Relaxed structures from a DFT study of N in place of O at the head-to-tail 90° domain wall on (011) in polar orthorhombic (Pca21) Hf0.5Zr0.5O2

They can include metastable forms and reference structures, such as a clean host or a free molecule. Learned potentials proposed many of the starting structures, and made any amorphous part.

The defect with the wall at one place (Hf44NO175Zr44, charge -1), relaxed in r2SCAN+rVV10:
264
Lattice="7.1427 5.2514 0 0 10.5027 0 3.5713 -0.0123 39.4817" pbc="T T T"
O 1.472 3.409 0.319
O 1.472 8.66 0.319
O 4.935 3.733 0.788
O 1.538 6.103 0.794
O 4.935 8.984 0.788
O 1.538 11.354 0.793
Zr 3.215 2.508 0.922
Zr 3.215 7.76 0.922
Zr 6.752 7.96 0.856
Zr 6.752 13.212 0.856
O 5.075 6.362 0.986
O 5.074 11.613 0.986
O 6.834 9.711 2.185
O 6.834 14.962 2.185
O 2.997 4.123 2.5
O 2.997 9.375 2.5
Hf 4.887 5.074 2.623
O 7.178 7.107 2.636
Hf 4.887 10.325 2.623
O 7.178 12.358 2.636
O 3.204 6.716 2.737
O 3.204 11.967 2.737
Hf 1.358 5.427 2.762
Hf 1.358 10.678 2.762
O 4.986 8.598 3.883
O 4.986 13.849 3.884
Zr 3.035 2.785 4.421
O 1.19 3.826 4.357
O 5.414 5.967 4.365
Zr 3.035 8.037 4.421
O 1.19 9.077 4.356
O 5.414 11.218 4.365
O 1.445 1.198 4.619
O 1.446 6.45 4.619
Zr 6.691 7.726 4.567
Zr 6.691 12.978 4.567
O 3.205 4.54 5.684
O 3.205 9.792 5.684
O 3.693 7.173 6.144
O 6.506 9.316 6.14
O 3.692 12.425 6.144
O 6.506 14.568 6.14
Hf 1.226 5.089 6.212
Hf 1.226 10.34 6.211
Hf 4.901 5.42 6.344
Hf 4.901 10.671 6.344
O 6.768 6.661 6.406
O 6.768 11.912 6.406
O 1.397 3.342 7.434
O 1.397 8.594 7.433
O 4.72 3.848 7.929
O 1.872 5.956 7.923
O 4.72 9.099 7.929
O 1.872 11.207 7.923
Zr 6.563 8.04 8.016
Zr 6.563 13.291 8.016
Zr 3.098 2.478 8.128
Zr 3.098 7.729 8.128
O 4.974 6.462 8.205
O 4.973 11.713 8.205
O 6.75 4.527 9.3
O 6.749 9.779 9.3
O 2.923 4.062 9.704
O 7.252 7.158 9.713
O 2.923 9.313 9.704
O 7.253 12.409 9.712
Hf 4.759 5.104 9.797
Hf 4.758 10.355 9.797
Hf 1.325 5.406 9.926
Hf 1.325 10.658 9.926
O 3.152 6.671 9.976
O 3.151 11.922 9.976
O 4.928 3.373 11.041
O 4.928 8.624 11.042
O 1.215 3.813 11.505
O 5.328 6.016 11.496
O 1.215 9.065 11.506
O 5.328 11.267 11.495
Zr 2.999 2.743 11.62
Zr 2.999 7.994 11.62
Zr 6.663 7.768 11.688
Zr 6.663 13.019 11.688
O 1.379 1.167 11.785
O 1.379 6.418 11.784
O 3.184 4.43 13.084
O 3.184 9.681 13.085
O 6.531 4.137 13.15
O 6.531 9.388 13.15
O 3.563 1.819 13.339
O 3.562 7.07 13.339
Hf 8.315 10.352 13.408
Hf 8.315 15.603 13.409
Hf 4.918 5.399 13.516
O 6.638 6.741 13.491
Hf 4.918 10.65 13.516
O 6.637 11.993 13.49
O 1.379 3.382 14.657
O 1.378 8.634 14.658
O 5.07 3.738 15.134
O 5.071 8.99 15.134
Zr 3.248 2.714 15.245
O 8.414 6.077 15.174
Zr 3.249 7.966 15.244
O 8.412 11.328 15.174
Zr 6.785 7.736 15.328
Zr 6.785 12.987 15.327
O 4.919 6.369 15.372
O 4.918 11.62 15.373
O 3.156 4.467 16.524
O 3.157 9.717 16.528
O 7 4.096 16.861
O 7.001 9.348 16.861
O 2.784 1.858 17.004
Hf 5.108 5.058 17.008
O 2.782 7.11 17.002
Hf 5.108 10.31 17.01
O 6.783 6.684 17.13
O 6.781 11.935 17.129
Hf 8.629 5.414 17.159
Hf 8.63 10.665 17.158
O 4.994 3.318 18.223
O 4.995 8.569 18.223
O 4.544 5.943 18.731
O 8.806 9.074 18.718
O 4.543 11.193 18.734
O 8.8 14.326 18.718
Zr 6.95 8.031 18.814
Zr 6.947 13.28 18.813
Zr 3.293 2.453 18.959
O 8.544 6.447 19.003
Zr 3.29 7.71 18.955
O 8.542 11.7 19.002
O 6.769 4.54 20.024
O 6.769 9.799 20.016
O 3.486 4.037 20.507
O 6.271 7.164 20.509
O 3.479 9.292 20.499
O 6.259 12.419 20.511
Hf 8.753 5.071 20.6
Hf 8.756 10.321 20.595
Hf 5.076 5.412 20.732
Hf 5.073 10.657 20.742
O 3.209 1.382 20.791
O 3.214 6.635 20.784
O 8.563 8.56 21.759
O 8.569 13.808 21.76
O 5.278 3.857 22.302
O 8.064 5.926 22.294
O 5.277 9.088 22.273
O 8.08 11.181 22.286
Zr 3.412 2.789 22.399
Zr 3.418 8.036 22.395
Zr 6.872 7.711 22.521
Zr 6.876 12.961 22.509
O 5.002 6.466 22.581
O 4.995 11.721 22.589
O 3.212 4.566 23.58
O 3.2 9.806 23.564
O 2.633 1.947 24.067
O 7.082 4.036 24.083
O 2.692 7.175 24.091
O 7.073 9.28 24.093
Hf 5.214 5.085 24.172
Hf 5.188 10.347 24.201
Hf 8.659 5.412 24.309
Hf 8.653 10.658 24.307
O 6.828 11.904 24.341
O 6.794 6.631 24.371
O 5.014 3.362 25.346
O 5.008 8.534 25.336
O 4.508 5.933 25.882
O 8.848 9.123 25.888
N 4.523 11.218 25.881
O 8.847 14.349 25.892
Zr 7.01 8.042 25.962
Zr 6.971 13.272 25.959
Zr 3.341 2.393 26.077
Zr 3.311 7.707 26.085
O 8.561 6.461 26.174
O 8.572 11.708 26.17
O 6.793 4.544 27.187
O 6.805 9.771 27.233
O 3.518 4.016 27.691
Hf 8.797 5.072 27.744
O 6.267 7.171 27.671
O 3.508 9.258 27.69
Hf 8.802 10.316 27.739
O 6.316 12.435 27.706
Hf 5.084 10.687 27.804
Hf 5.095 5.405 27.866
O 3.228 6.631 27.948
O 3.18 1.377 28.005
O 8.595 8.578 28.974
O 8.594 13.833 28.97
Zr 3.453 2.777 29.541
O 5.304 3.85 29.482
O 8.078 5.923 29.462
Zr 3.442 8.024 29.536
O 5.277 9.073 29.506
O 8.129 11.19 29.471
Zr 6.89 7.712 29.64
O 5.011 6.44 29.74
O 5.018 11.713 29.747
Zr 6.902 12.951 29.662
O 3.244 4.535 30.803
O 3.23 9.789 30.795
O 7.085 4.037 31.277
Hf 5.235 5.084 31.316
O 9.86 7.166 31.257
O 7.087 9.293 31.266
Hf 5.23 10.333 31.3
O 9.872 12.417 31.265
Hf 8.672 5.41 31.434
Hf 8.681 10.658 31.442
O 6.807 6.654 31.52
O 6.817 11.894 31.529
O 5.038 3.331 32.552
O 5.038 8.589 32.56
O 4.566 5.943 33.042
O 4.561 11.193 33.036
Zr 7.018 8.025 33.111
O 8.86 9.087 33.057
Zr 7.022 13.274 33.116
O 8.861 14.34 33.058
Zr 3.336 2.461 33.219
Zr 3.338 7.716 33.224
O 8.594 6.442 33.316
O 8.599 11.694 33.321
O 6.826 4.507 34.431
O 6.827 9.759 34.432
O 3.509 4.047 34.832
O 6.323 7.148 34.831
O 3.507 9.3 34.836
O 6.32 12.399 34.831
Hf 8.817 5.091 34.896
Hf 8.818 10.341 34.898
Hf 5.108 5.396 35.023
Hf 5.107 10.647 35.017
O 3.269 1.411 35.084
O 3.271 6.662 35.088
O 8.644 8.62 36.18
O 8.642 13.871 36.179
O 5.217 3.805 36.637
O 8.234 5.998 36.611
O 5.217 9.056 36.637
O 8.235 11.25 36.612
Zr 3.435 2.731 36.714
Zr 3.434 7.984 36.716
Zr 6.908 7.754 36.784
Zr 6.907 13.005 36.785
O 5.04 6.405 36.893
O 5.038 11.655 36.89
O 10.387 9.662 38.221
O 10.386 14.914 38.221
O 7.033 4.105 38.307
O 7.033 9.357 38.306
O 10 7.061 38.443
O 10 12.312 38.444
Hf 5.252 5.095 38.511
Hf 5.252 10.347 38.509
Hf 8.651 5.384 38.607
O 6.912 6.719 38.599
Hf 8.651 10.635 38.607
O 6.911 11.97 38.598

The defect with the wall at one place (Hf44NO175Zr44, charge -1), relaxed in r2SCAN+rVV10:
264
Lattice="7.1427 5.2514 0 0 10.5027 0 3.5713 -0.0123 39.4817" pbc="T T T"
O 1.446 3.389 0.283
O 1.446 8.639 0.283
O 4.896 3.744 0.759
O 1.554 6.083 0.8
O 4.896 8.996 0.76
O 1.556 11.334 0.799
Zr 6.718 7.973 0.869
Zr 6.719 13.223 0.87
Zr 3.182 2.489 0.953
O 5.048 6.375 0.998
Zr 3.181 7.741 0.954
O 5.049 11.626 0.998
O 6.81 14.976 2.15
O 6.81 9.724 2.153
O 2.967 4.101 2.487
O 2.966 9.353 2.487
Hf 4.858 5.064 2.633
O 7.186 7.117 2.627
Hf 4.858 10.315 2.635
O 7.185 12.368 2.629
Hf 1.337 5.42 2.784
O 3.185 6.689 2.756
Hf 1.337 10.671 2.783
O 3.186 11.94 2.755
O 4.972 8.574 3.848
O 4.973 13.827 3.849
O 1.166 3.829 4.344
O 1.161 9.08 4.343
Zr 3.019 2.783 4.438
O 5.424 5.948 4.356
Zr 3.016 8.037 4.439
O 5.425 11.199 4.359
O 1.425 1.204 4.627
O 1.424 6.453 4.628
Zr 6.676 7.716 4.58
Zr 6.674 12.962 4.584
O 3.199 4.547 5.648
O 3.198 9.805 5.641
O 3.697 7.171 6.133
O 6.487 9.298 6.125
O 3.708 12.425 6.136
O 6.481 14.546 6.132
Hf 1.214 5.078 6.225
Hf 1.211 10.328 6.219
Hf 4.891 5.418 6.357
O 6.753 6.641 6.41
Hf 4.894 10.663 6.367
O 6.758 11.89 6.417
O 1.398 3.311 7.384
O 1.404 8.566 7.384
O 4.689 3.863 7.928
O 1.903 5.932 7.919
O 4.69 9.095 7.899
O 1.887 11.187 7.911
Zr 6.548 8.042 8.02
Zr 6.555 13.299 8.023
Zr 3.09 2.464 8.133
Zr 3.094 7.717 8.146
O 4.964 6.473 8.206
O 4.972 11.728 8.214
O 6.754 4.571 9.205
O 6.767 9.812 9.188
O 2.884 4.043 9.707
O 7.274 7.181 9.715
O 2.893 9.287 9.718
O 7.334 12.457 9.691
Hf 4.752 5.091 9.796
Hf 4.779 10.353 9.824
Hf 1.307 5.419 9.934
Hf 1.314 10.665 9.932
O 3.172 6.637 9.995
O 3.138 11.911 9.965
O 4.952 3.37 10.974
O 4.957 8.54 10.961
O 1.119 3.853 11.516
O 5.458 5.94 11.505
O 1.118 9.129 11.512
N 5.445 11.223 11.506
Zr 2.995 2.776 11.583
Zr 2.957 8.049 11.587
Zr 6.655 7.714 11.709
Zr 6.625 12.902 11.702
O 1.393 1.212 11.793
O 1.406 6.468 11.799
O 3.172 4.551 12.812
O 3.161 9.778 12.858
O 3.647 1.938 13.33
O 6.449 4.023 13.314
O 3.699 7.176 13.294
O 6.458 9.264 13.314
Hf 8.312 10.33 13.368
Hf 4.883 10.693 13.428
Hf 8.308 15.574 13.362
Hf 4.872 5.41 13.489
O 6.737 6.637 13.571
O 6.785 11.887 13.629
O 1.372 3.338 14.595
O 1.371 8.584 14.598
O 1.834 0.695 15.095
O 4.663 3.856 15.105
O 1.887 5.931 15.086
O 4.689 9.079 15.13
Zr 6.526 8.03 15.16
Zr 6.515 13.287 15.165
Zr 3.065 2.454 15.285
Zr 3.078 7.718 15.264
O 4.955 6.445 15.363
O 4.948 11.718 15.37
O 6.722 4.54 16.429
O 6.736 9.794 16.421
O 2.882 4.044 16.901
Hf 4.731 5.09 16.94
O 7.236 7.171 16.889
O 2.88 9.299 16.89
Hf 4.737 10.339 16.924
O 7.248 12.423 16.881
Hf 8.429 5.413 17.066
O 3.159 6.66 17.144
Hf 8.437 10.668 17.058
O 3.149 1.398 17.153
O 4.928 3.338 18.177
O 4.928 8.596 18.186
Zr 2.945 2.777 18.74
O 5.399 5.95 18.666
Zr 2.949 8.032 18.735
O 8.249 9.094 18.682
O 5.405 11.2 18.66
O 8.25 14.345 18.681
Zr 6.629 7.722 18.848
Zr 6.63 12.969 18.842
O 8.51 6.449 18.945
O 8.516 11.7 18.939
O 3.141 4.512 20.056
O 3.139 9.765 20.058
O 3.646 1.902 20.455
O 6.458 4.054 20.456
Hf 8.291 5.096 20.523
O 3.643 7.153 20.455
O 6.461 9.307 20.459
Hf 8.293 10.349 20.52
Hf 4.859 5.402 20.646
Hf 4.86 10.652 20.64
O 6.695 6.668 20.711
O 6.698 11.92 20.707
O 8.468 8.627 21.804
O 8.466 13.878 21.806
O 8.873 6.006 22.236
O 8.873 11.257 22.236
O 4.752 3.81 22.262
Zr 6.534 7.989 22.34
O 4.752 9.061 22.261
Zr 6.533 13.238 22.338
Zr 3.06 2.509 22.409
Zr 3.06 7.761 22.408
O 4.927 6.41 22.517
O 4.928 11.66 22.514
O 6.724 4.416 23.846
O 6.724 9.667 23.846
O 2.934 4.112 23.93
O 2.935 9.364 23.929
Hf 4.716 5.101 24.135
O 7.108 7.066 24.069
Hf 4.716 10.353 24.133
O 7.107 12.317 24.069
O 3.056 1.474 24.222
Hf 8.459 5.39 24.231
O 3.054 6.726 24.223
Hf 8.459 10.642 24.231
O 4.923 3.403 25.426
O 4.923 8.654 25.425
O 4.857 6.096 25.9
O 8.604 8.978 25.894
O 4.857 11.348 25.9
O 8.604 14.229 25.893
Zr 3.181 2.502 26.028
Zr 3.181 7.753 26.028
Zr 6.787 7.954 25.962
Zr 6.787 13.205 25.961
O 8.465 6.356 26.092
O 8.464 11.607 26.092
O 6.705 4.453 27.291
O 6.705 9.704 27.292
O 3.398 4.117 27.607
O 3.398 9.368 27.607
Hf 8.652 5.068 27.729
O 6.361 7.1 27.742
Hf 8.652 10.319 27.729
O 6.361 12.352 27.742
O 3.192 1.458 27.844
O 3.192 6.71 27.844
Hf 5.038 5.421 27.869
Hf 5.037 10.672 27.868
O 8.552 8.592 28.99
O 8.552 13.843 28.99
Zr 3.361 2.779 29.527
O 5.205 3.819 29.463
O 8.124 5.96 29.472
Zr 3.36 8.03 29.527
O 5.205 9.071 29.463
O 8.124 11.212 29.472
O 4.95 6.443 29.725
Zr 6.848 7.72 29.673
O 4.95 11.695 29.725
Zr 6.848 12.971 29.673
O 3.191 4.534 30.791
O 3.191 9.785 30.791
O 7.032 4.059 31.247
O 7.032 9.31 31.247
Hf 5.17 5.083 31.318
O 9.846 7.167 31.251
Hf 5.17 10.334 31.318
O 9.846 12.418 31.251
Hf 8.638 5.414 31.451
O 6.77 6.655 31.513
Hf 8.638 10.665 31.451
O 6.77 11.906 31.513
O 4.998 3.337 32.541
O 4.998 8.588 32.541
O 4.524 5.95 33.03
O 8.819 9.093 33.036
O 4.524 11.201 33.03
O 8.819 14.345 33.036
Zr 6.975 8.033 33.123
Zr 6.976 13.285 33.123
Zr 3.298 2.472 33.235
Zr 3.298 7.723 33.235
O 8.565 6.456 33.312
O 8.565 11.707 33.312
O 6.789 4.521 34.408
O 6.789 9.773 34.408
O 3.473 4.056 34.812
O 6.286 7.152 34.82
O 3.473 9.307 34.812
O 6.286 12.403 34.82
Hf 8.78 5.098 34.904
Hf 8.78 10.349 34.904
Hf 5.071 5.4 35.032
Hf 5.071 10.652 35.032
O 3.244 1.413 35.083
O 3.244 6.665 35.083
O 8.61 8.618 36.149
O 8.61 13.87 36.149
O 5.18 3.807 36.613
O 8.211 6.01 36.603
O 5.18 9.058 36.613
O 8.211 11.261 36.603
Zr 3.397 2.737 36.726
Zr 3.396 7.988 36.726
Zr 6.875 7.762 36.795
Zr 6.875 13.013 36.794
O 5.016 6.412 36.892
O 5.016 11.663 36.892
O 10.354 9.674 38.193
O 10.354 14.926 38.192
O 7.007 4.131 38.258
O 7.008 9.382 38.257
O 9.976 7.064 38.446
O 9.976 12.315 38.447
Hf 5.224 5.095 38.516
Hf 5.224 10.345 38.515
Hf 8.62 5.393 38.623
O 6.9 6.735 38.598
Hf 8.62 10.644 38.623
O 6.901 11.987 38.597

The defect with the wall at one place (Hf44NO175Zr44, charge -1), relaxed in r2SCAN+rVV10:
264
Lattice="7.1427 5.2514 0 0 10.5027 0 3.5713 -0.0123 39.4817" pbc="T T T"
O 1.47 3.401 0.297
O 1.47 8.653 0.297
O 4.929 3.74 0.771
O 1.552 6.097 0.792
O 4.929 8.991 0.771
O 1.552 11.349 0.792
Zr 3.211 2.503 0.933
Zr 3.211 7.754 0.933
Zr 6.748 7.966 0.86
Zr 6.748 13.218 0.86
O 5.073 6.37 0.989
O 5.073 11.621 0.989
O 6.832 9.718 2.166
O 6.832 14.97 2.166
O 2.992 4.117 2.488
O 2.992 9.368 2.488
Hf 4.883 5.072 2.625
O 7.188 7.113 2.629
Hf 4.883 10.324 2.624
O 7.188 12.364 2.63
O 3.202 6.707 2.741
O 3.203 11.959 2.741
Hf 1.357 5.427 2.769
Hf 1.357 10.678 2.769
O 4.987 8.591 3.864
O 4.987 13.843 3.864
O 1.185 3.83 4.345
O 1.185 9.082 4.345
Zr 3.034 2.788 4.425
O 5.423 5.963 4.357
Zr 3.034 8.039 4.425
O 5.423 11.214 4.357
O 1.441 1.204 4.619
O 1.441 6.456 4.619
Zr 6.69 7.725 4.571
Zr 6.691 12.977 4.571
O 3.206 4.548 5.663
O 3.206 9.799 5.663
O 3.7 7.178 6.135
O 6.502 9.313 6.128
O 3.699 12.429 6.136
O 6.501 14.565 6.129
Hf 1.224 5.088 6.213
Hf 1.225 10.34 6.213
Hf 4.9 5.421 6.348
Hf 4.901 10.672 6.347
O 6.765 6.656 6.405
O 6.765 11.908 6.405
O 1.4 3.337 7.413
O 1.399 8.59 7.413
O 4.714 3.855 7.917
O 1.881 5.955 7.913
O 4.714 9.104 7.915
O 1.879 11.207 7.915
Zr 6.561 8.043 8.016
Zr 6.561 13.296 8.016
Zr 3.098 2.479 8.133
Zr 3.097 7.73 8.132
O 4.97 6.469 8.202
O 4.969 11.721 8.201
O 6.751 4.538 9.279
O 6.75 9.791 9.268
O 2.917 4.063 9.693
O 7.256 7.163 9.704
O 2.92 9.313 9.691
O 7.26 12.417 9.7
Hf 4.758 5.106 9.799
Hf 4.759 10.356 9.793
Hf 1.322 5.41 9.926
Hf 1.325 10.66 9.928
O 3.149 6.668 9.973
O 3.15 11.919 9.975
O 4.929 3.366 11.015
O 4.932 8.62 11.02
O 1.197 3.823 11.486
O 5.332 6.015 11.49
O 1.213 9.072 11.49
O 5.348 11.261 11.482
Zr 2.991 2.757 11.616
Zr 2.999 7.997 11.62
Zr 6.659 7.761 11.692
Zr 6.663 13.025 11.687
O 1.374 1.177 11.781
O 1.375 6.43 11.778
O 3.177 4.449 13.041
O 6.529 4.143 13.134
O 3.185 9.689 13.061
O 6.526 9.38 13.151
O 3.575 1.829 13.317
O 3.564 7.077 13.334
Hf 8.309 10.361 13.403
Hf 8.316 15.607 13.407
Hf 4.912 5.394 13.533
O 6.636 6.729 13.494
Hf 4.918 10.656 13.511
O 6.635 11.995 13.484
O 1.385 3.387 14.632
O 1.372 8.636 14.644
O 5.053 3.726 15.091
O 5.065 9.004 15.129
Zr 3.238 2.696 15.246
O 8.472 6.092 15.152
Zr 3.245 7.974 15.249
O 8.393 11.319 15.17
Zr 6.783 7.761 15.308
Zr 6.773 12.997 15.328
O 4.901 6.381 15.379
O 4.913 11.627 15.361
O 3.141 4.45 16.523
O 3.158 9.722 16.523
O 6.993 4.101 16.864
O 6.995 9.363 16.85
O 2.801 1.847 17.017
Hf 5.084 5.075 17.039
O 2.721 7.134 16.988
Hf 5.104 10.33 17.011
O 6.834 6.715 17.08
O 6.768 11.941 17.13
Hf 8.628 5.412 17.156
Hf 8.624 10.66 17.16
O 4.996 3.306 18.247
O 4.997 8.638 18.241
N 4.6 6.012 18.744
O 8.773 9.055 18.739
O 8.784 14.34 18.732
Zr 6.898 7.996 18.803
O 4.543 11.203 18.753
Zr 6.956 13.285 18.809
Zr 3.321 7.645 18.946
Zr 3.282 2.459 18.959
O 8.526 6.43 19.008
O 8.52 11.687 19.012
O 6.783 4.495 20.117
O 6.764 9.77 20.061
O 3.472 4.021 20.537
O 3.483 9.272 20.538
O 6.272 12.405 20.529
O 6.329 7.168 20.574
Hf 8.749 10.31 20.597
Hf 8.76 15.557 20.592
Hf 5.068 5.431 20.665
Hf 5.073 10.648 20.723
O 3.198 1.38 20.797
O 3.156 6.626 20.845
O 8.574 8.58 21.839
O 8.576 13.823 21.839
O 8.113 5.933 22.33
O 5.275 9.091 22.338
O 8.059 11.171 22.319
Zr 3.412 2.772 22.395
O 5.249 3.812 22.362
Zr 3.424 8.023 22.396
Zr 6.881 7.694 22.523
Zr 6.867 12.959 22.496
O 4.994 6.454 22.6
O 4.986 11.685 22.591
O 3.207 4.537 23.65
O 3.22 9.784 23.656
O 2.705 1.912 24.121
O 7.067 4.035 24.12
O 2.692 7.163 24.113
O 7.064 9.283 24.132
Hf 5.206 5.073 24.157
Hf 5.211 10.327 24.17
Hf 8.658 5.403 24.298
Hf 8.648 10.659 24.291
O 6.791 6.636 24.388
O 6.782 11.9 24.375
O 5.01 3.324 25.402
O 5.01 8.569 25.394
O 4.526 5.933 25.892
O 8.851 9.09 25.914
O 4.531 11.186 25.897
O 8.849 14.341 25.913
Zr 7.001 8.026 25.97
Zr 6.997 13.281 25.963
Zr 3.314 2.453 26.08
Zr 3.312 7.7 26.074
O 8.576 6.444 26.177
O 8.569 11.694 26.171
O 6.798 4.54 27.219
O 6.796 9.79 27.219
O 3.505 4.035 27.694
Hf 8.794 5.075 27.746
O 6.28 7.167 27.687
O 3.508 9.286 27.691
Hf 8.792 10.329 27.744
O 6.282 12.419 27.686
Hf 5.093 5.408 27.865
O 3.227 6.644 27.949
Hf 5.094 10.661 27.87
O 3.23 1.392 27.954
O 8.591 8.573 28.963
O 8.593 13.824 28.965
Zr 3.439 2.778 29.541
O 5.289 3.842 29.481
O 8.111 5.937 29.467
Zr 3.44 8.028 29.539
O 5.29 9.093 29.482
O 8.111 11.188 29.466
O 5.014 6.447 29.743
Zr 6.895 7.706 29.653
O 5.016 11.7 29.746
Zr 6.895 12.958 29.652
O 3.236 4.54 30.788
O 3.237 9.792 30.787
O 7.086 4.041 31.261
Hf 5.231 5.082 31.318
O 9.867 7.168 31.256
O 7.086 9.292 31.262
Hf 5.231 10.333 31.319
O 9.868 12.42 31.255
Hf 8.677 5.41 31.445
Hf 8.677 10.662 31.445
O 6.813 6.648 31.522
O 6.814 11.899 31.523
O 5.036 3.331 32.541
O 5.036 8.582 32.542
O 4.559 5.944 33.035
O 8.862 9.092 33.047
O 4.559 11.195 33.035
O 8.862 14.344 33.047
Zr 7.02 8.027 33.116
Zr 7.02 13.279 33.116
Zr 3.336 2.465 33.229
Zr 3.337 7.716 33.228
O 8.6 6.45 33.317
O 8.6 11.701 33.317
O 6.825 4.516 34.413
O 6.825 9.767 34.413
O 3.509 4.05 34.822
O 6.318 7.152 34.823
O 3.509 9.301 34.822
O 6.318 12.403 34.823
Hf 8.817 5.093 34.9
Hf 8.817 10.345 34.899
Hf 5.107 5.398 35.026
Hf 5.108 10.65 35.026
O 3.273 1.41 35.085
O 3.273 6.661 35.085
O 8.642 8.617 36.16
O 8.642 13.869 36.16
O 5.216 3.809 36.623
O 8.233 6.002 36.605
O 5.216 9.06 36.623
O 8.233 11.253 36.605
Zr 3.433 2.736 36.719
Zr 3.433 7.987 36.718
Zr 6.907 7.757 36.788
Zr 6.907 13.009 36.788
O 5.043 6.411 36.891
O 5.043 11.662 36.891
O 10.384 9.671 38.2
O 10.385 14.923 38.201
O 7.034 4.116 38.282
O 7.035 9.368 38.282
O 9.997 7.065 38.441
O 9.998 12.317 38.441
Hf 5.252 5.097 38.51
Hf 5.253 10.348 38.51
Hf 8.649 5.389 38.613
O 6.918 6.725 38.596
Hf 8.649 10.64 38.612
O 6.918 11.977 38.596
